Relaxed structures: Fm-3m Cu(111) on Cm ScAl3N4(010) [wurtzite (11-20)]

21 cells of Cu(111) on 2 of ScAl3N4(010), with [14-5] along [001]; the film is strained by +0.9% and −3.3% in the plane and +0.9% along its normal. The learned potential PET-MAD placed the film on the substrate, for up to three pairs of terminations. DFT then relaxed up to 6 Å on each side of the interface, with the rest of the substrate held and the rest of the film rigid, and the same atoms of each slab alone.

The interface (Al72Cu126N96Sc24), relaxed in r2SCAN+rVV10:
318
Lattice="-11.1839 0 0 -5.5923 -10.1111 0 0 0 43.2" pbc="T T F"
Sc -8.468 -5.122 6.537
Sc -2.876 -5.122 6.537
N -6.631 -0.705 6.619
N -1.039 -0.705 6.619
N -12.135 -5.64 6.821
N -6.543 -5.64 6.821
N -13.919 -8.177 6.904
N -8.327 -8.177 6.904
N -8.405 -3.184 6.899
N -2.813 -3.184 6.899
Al -13.763 -9.981 6.988
Al -8.171 -9.981 6.988
Al -12.369 -2.451 7.022
Al -6.777 -2.451 7.022
Al -12.293 -7.402 7.115
Al -6.701 -7.402 7.115
N -9.457 -5.697 8.232
N -3.865 -5.697 8.232
Sc -11.158 -0.051 8.213
Sc -5.566 -0.051 8.213
Al -11.202 -5.015 8.311
Al -5.61 -5.015 8.311
N -11.178 -8.078 8.409
N -5.586 -8.078 8.409
Al -14.947 -7.564 8.359
Al -9.355 -7.564 8.359
N -11.183 -3.051 8.366
N -5.591 -3.051 8.366
Al -9.316 -2.51 8.354
Al -3.724 -2.51 8.354
N -9.179 -0.597 8.352
N -3.587 -0.597 8.352
Sc -8.412 -5.071 9.89
Sc -2.82 -5.071 9.89
N -6.603 -0.631 9.89
N -1.012 -0.631 9.89
Al -13.936 -10.076 9.958
Al -8.344 -10.076 9.958
N -13.956 -8.103 9.963
N -8.364 -8.103 9.963
Al -12.09 -7.496 10
Al -6.498 -7.496 10
N -12.001 -5.588 9.955
N -6.409 -5.588 9.955
N -8.4 -2.994 9.978
N -2.808 -2.994 9.978
Al -12.14 -2.508 9.983
Al -6.548 -2.508 9.983
N -11.182 -8.033 11.544
N -5.59 -8.033 11.544
Al -14.914 -7.567 11.544
Al -9.322 -7.567 11.544
N -9.426 -5.697 11.544
N -3.834 -5.697 11.544
Al -11.147 -5.003 11.544
Al -5.555 -5.003 11.544
N -11.145 -3.044 11.544
N -5.553 -3.044 11.544
Al -9.278 -2.43 11.544
Al -3.686 -2.43 11.544
N -9.187 -0.528 11.544
N -3.595 -0.528 11.544
Sc -11.183 -0.002 11.544
Sc -5.591 -0.002 11.544
Al -13.943 -10.059 13.145
Al -8.351 -10.059 13.145
N -13.941 -8.099 13.145
N -8.349 -8.099 13.145
Al -12.074 -7.486 13.145
Al -6.482 -7.486 13.145
N -11.983 -5.584 13.145
N -6.391 -5.584 13.145
Sc -13.979 -5.057 13.145
Sc -8.387 -5.057 13.145
N -8.386 -2.977 13.145
N -2.794 -2.977 13.145
Al -12.117 -2.511 13.145
Al -6.525 -2.511 13.145
N -6.63 -0.641 13.145
N -1.038 -0.641 13.145
N -11.182 -8.033 14.745
N -5.59 -8.033 14.745
Al -14.914 -7.567 14.745
Al -9.322 -7.567 14.745
N -9.426 -5.697 14.745
N -3.834 -5.697 14.745
Al -11.147 -5.003 14.745
Al -5.555 -5.003 14.745
N -11.145 -3.044 14.745
N -5.553 -3.044 14.745
Al -9.278 -2.43 14.745
Al -3.686 -2.43 14.745
N -9.187 -0.528 14.745
N -3.595 -0.528 14.745
Sc -11.183 -0.002 14.745
Sc -5.591 -0.002 14.745
Al -13.943 -10.059 16.346
Al -8.351 -10.059 16.346
N -13.941 -8.099 16.346
N -8.349 -8.099 16.346
Al -12.074 -7.486 16.346
Al -6.482 -7.486 16.346
N -11.983 -5.584 16.346
N -6.391 -5.584 16.346
Sc -13.979 -5.057 16.346
Sc -8.387 -5.057 16.346
N -8.386 -2.977 16.346
N -2.794 -2.977 16.346
Al -12.117 -2.511 16.346
Al -6.525 -2.511 16.346
N -6.63 -0.641 16.346
N -1.038 -0.641 16.346
N -11.182 -8.033 17.947
N -5.59 -8.033 17.947
Al -14.914 -7.567 17.947
Al -9.322 -7.567 17.947
N -9.426 -5.697 17.947
N -3.834 -5.697 17.947
Al -11.147 -5.003 17.947
Al -5.555 -5.003 17.947
N -11.145 -3.044 17.947
N -5.553 -3.044 17.947
Al -9.278 -2.43 17.947
Al -3.686 -2.43 17.947
N -9.187 -0.528 17.947
N -3.595 -0.528 17.947
Sc -11.183 -0.002 17.947
Sc -5.591 -0.002 17.947
Al -13.948 -10.056 19.537
Al -8.353 -10.053 19.543
N -13.956 -8.085 19.546
Al -12.08 -7.495 19.533
Al -6.496 -7.488 19.53
N -11.983 -5.59 19.545
N -6.405 -5.585 19.541
N -8.385 -3.009 19.528
N -2.788 -3.005 19.522
Al -12.123 -2.507 19.532
Al -6.537 -2.51 19.526
N -8.365 -8.081 19.555
Sc -13.987 -5.082 19.583
Sc -8.405 -5.085 19.603
N -6.627 -0.632 19.552
N -1.032 -0.629 19.561
N -11.193 -8.066 21.106
N -5.624 -8.043 21.114
Al -14.96 -7.552 21.126
Al -9.355 -7.556 21.149
Al -11.152 -5.007 21.143
Al -5.579 -4.996 21.142
N -11.155 -3.051 21.113
N -5.561 -3.047 21.102
Al -9.29 -2.465 21.114
Al -3.689 -2.456 21.101
N -9.222 -0.557 21.088
N -3.6 -0.55 21.114
N -3.845 -5.679 21.227
Sc -5.596 -0.034 21.183
Sc -0.02 -0.015 21.198
N -9.411 -5.679 21.28
Al -14.008 -10.066 22.682
Al -8.4 -10.067 22.732
N -13.985 -8.113 22.692
N -8.396 -8.104 22.749
Al -12.132 -7.566 22.688
Al -6.531 -7.496 22.708
N -12.03 -5.674 22.688
N -6.444 -5.593 22.737
N -8.39 -3.059 22.704
N -2.762 -3.042 22.672
Al -12.127 -2.523 22.712
Al -6.564 -2.546 22.684
N -6.72 -0.688 22.731
N -1.09 -0.658 22.803
Sc -13.997 -5.101 22.889
Sc -8.441 -5.117 23.003
N -11.086 -3.195 24.142
N -5.464 -3.091 24.128
Al -3.731 -2.405 24.135
N -9.391 -0.56 24.142
N -11.261 -8.251 24.191
N -5.588 -8.092 24.177
Al -14.985 -7.624 24.246
Al -11.215 -5.047 24.221
Al -9.367 -2.424 24.195
N -3.782 -0.568 24.182
Al -9.49 -7.716 24.269
Al -5.543 -4.959 24.258
Sc -5.765 -0.185 24.421
Sc -0.146 0 24.46
N -3.825 -5.739 24.57
N -9.561 -5.843 24.666
Cu -12.496 -8.082 25.84
Cu -14.197 -10.033 25.881
Cu -6.103 -7.31 26.015
Cu -13.321 -5.639 25.998
Cu -11.752 -3.607 26.18
Cu -5.423 -2.845 26.207
Cu -9.245 -4.255 26.288
Cu -3.747 -0.853 26.271
Cu -7.781 -9.074 26.444
Cu -8.535 -6.699 26.378
Cu -10.955 -6.146 26.41
Cu -7.774 -2.334 26.427
Cu -4.481 -5.355 26.48
Cu -6.884 -4.866 26.453
Cu -2.97 -3.233 26.468
Cu -10.202 -8.614 26.601
Cu -10.115 -1.823 26.625
Cu -1.362 -1.309 26.622
Cu -14.751 -7.715 26.677
Cu -6.352 -0.359 26.817
Cu -5.309 -9.528 26.869
Cu -12.336 -6.821 28.275
Cu -13.064 -4.384 28.345
Cu -7.457 -7.7 28.426
Cu -10.694 -4.83 28.439
Cu -9.103 -9.685 28.514
Cu -13.822 -8.851 28.46
Cu -9.893 -7.193 28.541
Cu -5.879 -5.821 28.459
Cu -8.296 -5.323 28.491
Cu -4.306 -3.876 28.463
Cu -6.675 -3.406 28.467
Cu -9.097 -2.982 28.51
Cu -11.506 -2.469 28.549
Cu -2.725 -1.947 28.549
Cu -5.088 -1.512 28.461
Cu -3.468 -6.231 28.578
Cu -7.554 -1.085 28.649
Cu -6.73 -10.107 28.657
Cu -11.454 -9.123 28.659
Cu -5.032 -8.111 28.671
Cu -9.89 -0.543 28.68
Cu -13.646 -7.319 30.53
Cu -12.071 -5.389 30.5
Cu -12.859 -9.719 30.62
Cu -15.245 -9.218 30.635
Cu -6.474 -8.713 30.617
Cu -8.864 -8.258 30.564
Cu -11.26 -7.74 30.614
Cu -7.264 -6.332 30.554
Cu -9.667 -5.836 30.593
Cu -3.255 -4.862 30.582
Cu -5.666 -4.416 30.57
Cu -8.052 -3.936 30.578
Cu -10.468 -3.471 30.591
Cu -1.684 -2.987 30.566
Cu -4.075 -2.494 30.589
Cu -6.451 -2.02 30.603
Cu -8.877 -1.57 30.647
Cu -11.28 -1.055 30.642
Cu -2.489 -0.56 30.621
Cu -4.873 -0.095 30.608
Cu -4.861 -6.769 30.652
Cu -5.424 -9.758 32.67
Cu -7.82 -9.277 32.67
Cu -10.217 -8.795 32.67
Cu -12.614 -8.314 32.67
Cu -15.01 -7.832 32.67
Cu -6.223 -7.351 32.67
Cu -8.619 -6.869 32.67
Cu -11.016 -6.388 32.67
Cu -13.412 -5.906 32.67
Cu -4.625 -5.425 32.67
Cu -7.021 -4.943 32.67
Cu -9.418 -4.462 32.67
Cu -11.815 -3.98 32.67
Cu -3.027 -3.499 32.67
Cu -5.424 -3.017 32.67
Cu -7.82 -2.536 32.67
Cu -10.217 -2.054 32.67
Cu -1.429 -1.573 32.67
Cu -3.826 -1.091 32.67
Cu -6.222 -0.61 32.67
Cu -8.619 -0.129 32.67
Cu -9.172 -9.78 34.716
Cu -11.569 -9.299 34.716
Cu -13.965 -8.817 34.716
Cu -5.178 -8.336 34.716
Cu -7.574 -7.854 34.716
Cu -9.971 -7.373 34.716
Cu -12.367 -6.891 34.716
Cu -3.58 -6.41 34.716
Cu -5.976 -5.928 34.716
Cu -8.373 -5.447 34.716
Cu -10.77 -4.965 34.716
Cu -13.166 -4.484 34.716
Cu -4.379 -4.002 34.716
Cu -6.775 -3.521 34.716
Cu -9.172 -3.039 34.716
Cu -11.568 -2.558 34.716
Cu -2.781 -2.076 34.716
Cu -5.178 -1.595 34.716
Cu -7.574 -1.113 34.716
Cu -9.971 -0.632 34.716
Cu -1.183 -0.15 34.716
Cu -12.916 -9.808 36.76
Cu -15.313 -9.327 36.76
Cu -6.526 -8.845 36.76
Cu -8.922 -8.364 36.76
Cu -11.319 -7.882 36.76
Cu -13.715 -7.401 36.76
Cu -4.928 -6.919 36.76
Cu -7.324 -6.438 36.76
Cu -9.721 -5.956 36.76
Cu -12.117 -5.475 36.76
Cu -3.33 -4.993 36.76
Cu -5.726 -4.512 36.76
Cu -8.123 -4.03 36.76
Cu -10.52 -3.549 36.76
Cu -1.732 -3.067 36.76
Cu -4.129 -2.586 36.76
Cu -6.525 -2.104 36.76
Cu -8.922 -1.623 36.76
Cu -11.318 -1.141 36.76
Cu -2.531 -0.66 36.76
Cu -4.928 -0.178 36.76

The strained slab of Fm-3m Cu(111) alone (Cu126), relaxed in r2SCAN+rVV10:
126
Lattice="-11.1839 0 0 -5.5923 -10.1111 0 0 0 24" pbc="T T F"
Cu -14.113 -10.088 6.834
Cu -5.326 -9.607 6.834
Cu -7.722 -9.126 6.834
Cu -10.119 -8.644 6.835
Cu -12.515 -8.162 6.835
Cu -14.912 -7.681 6.834
Cu -6.125 -7.2 6.834
Cu -8.521 -6.718 6.834
Cu -10.918 -6.237 6.835
Cu -13.314 -5.755 6.834
Cu -4.527 -5.274 6.834
Cu -6.923 -4.793 6.834
Cu -9.32 -4.311 6.834
Cu -11.716 -3.829 6.835
Cu -2.929 -3.347 6.834
Cu -5.326 -2.866 6.834
Cu -7.722 -2.385 6.834
Cu -10.119 -1.903 6.835
Cu -1.331 -1.422 6.834
Cu -3.728 -0.941 6.834
Cu -6.124 -0.459 6.834
Cu -9.088 -9.643 8.89
Cu -11.484 -9.161 8.89
Cu -13.881 -8.68 8.889
Cu -5.094 -8.198 8.89
Cu -7.49 -7.717 8.889
Cu -9.887 -7.235 8.889
Cu -12.283 -6.754 8.89
Cu -3.496 -6.273 8.889
Cu -5.892 -5.791 8.89
Cu -8.289 -5.31 8.889
Cu -10.685 -4.828 8.89
Cu -13.082 -4.346 8.889
Cu -4.295 -3.865 8.889
Cu -6.691 -3.384 8.889
Cu -9.088 -2.902 8.889
Cu -11.484 -2.42 8.89
Cu -2.697 -1.939 8.89
Cu -5.093 -1.458 8.889
Cu -7.49 -0.976 8.889
Cu -9.886 -0.494 8.889
Cu -1.099 -0.013 8.889
Cu -12.861 -9.683 10.954
Cu -15.258 -9.201 10.954
Cu -6.47 -8.72 10.954
Cu -8.867 -8.238 10.954
Cu -11.263 -7.756 10.954
Cu -13.66 -7.275 10.954
Cu -4.872 -6.794 10.954
Cu -7.269 -6.312 10.954
Cu -9.665 -5.831 10.954
Cu -12.062 -5.349 10.954
Cu -3.275 -4.868 10.954
Cu -5.671 -4.386 10.954
Cu -8.068 -3.905 10.954
Cu -10.464 -3.423 10.954
Cu -1.677 -2.942 10.954
Cu -4.073 -2.46 10.954
Cu -6.47 -1.979 10.954
Cu -8.867 -1.498 10.953
Cu -11.263 -1.016 10.954
Cu -2.476 -0.534 10.954
Cu -4.872 -0.053 10.954
Cu -5.428 -9.729 13.025
Cu -7.824 -9.248 13.025
Cu -10.221 -8.767 13.025
Cu -12.617 -8.285 13.025
Cu -15.014 -7.804 13.025
Cu -6.227 -7.322 13.025
Cu -8.623 -6.841 13.025
Cu -11.02 -6.359 13.025
Cu -13.416 -5.878 13.025
Cu -4.629 -5.396 13.025
Cu -7.025 -4.915 13.025
Cu -9.422 -4.433 13.025
Cu -11.818 -3.952 13.025
Cu -3.031 -3.47 13.025
Cu -5.428 -2.989 13.025
Cu -7.824 -2.507 13.025
Cu -10.221 -2.026 13.025
Cu -1.433 -1.544 13.025
Cu -3.83 -1.063 13.025
Cu -6.226 -0.581 13.025
Cu -8.623 -0.1 13.025
Cu -9.176 -9.752 15.071
Cu -11.572 -9.27 15.071
Cu -13.969 -8.789 15.071
Cu -5.182 -8.307 15.071
Cu -7.578 -7.826 15.071
Cu -9.975 -7.344 15.071
Cu -12.371 -6.863 15.071
Cu -3.584 -6.381 15.071
Cu -5.98 -5.9 15.071
Cu -8.377 -5.418 15.071
Cu -10.774 -4.937 15.071
Cu -13.17 -4.455 15.071
Cu -4.383 -3.974 15.071
Cu -6.779 -3.492 15.071
Cu -9.176 -3.011 15.071
Cu -11.572 -2.529 15.071
Cu -2.785 -2.048 15.071
Cu -5.181 -1.566 15.071
Cu -7.578 -1.085 15.071
Cu -9.975 -0.603 15.071
Cu -1.187 -0.122 15.071
Cu -12.92 -9.779 17.115
Cu -15.317 -9.298 17.115
Cu -6.529 -8.816 17.115
Cu -8.926 -8.335 17.115
Cu -11.323 -7.853 17.115
Cu -13.719 -7.372 17.115
Cu -4.932 -6.891 17.115
Cu -7.328 -6.409 17.115
Cu -9.725 -5.928 17.115
Cu -12.121 -5.446 17.115
Cu -3.334 -4.965 17.115
Cu -5.73 -4.483 17.115
Cu -8.127 -4.002 17.115
Cu -10.524 -3.52 17.115
Cu -1.736 -3.039 17.115
Cu -4.133 -2.557 17.115
Cu -6.529 -2.076 17.115
Cu -8.926 -1.594 17.115
Cu -11.322 -1.113 17.115
Cu -2.535 -0.631 17.115
Cu -4.931 -0.15 17.115
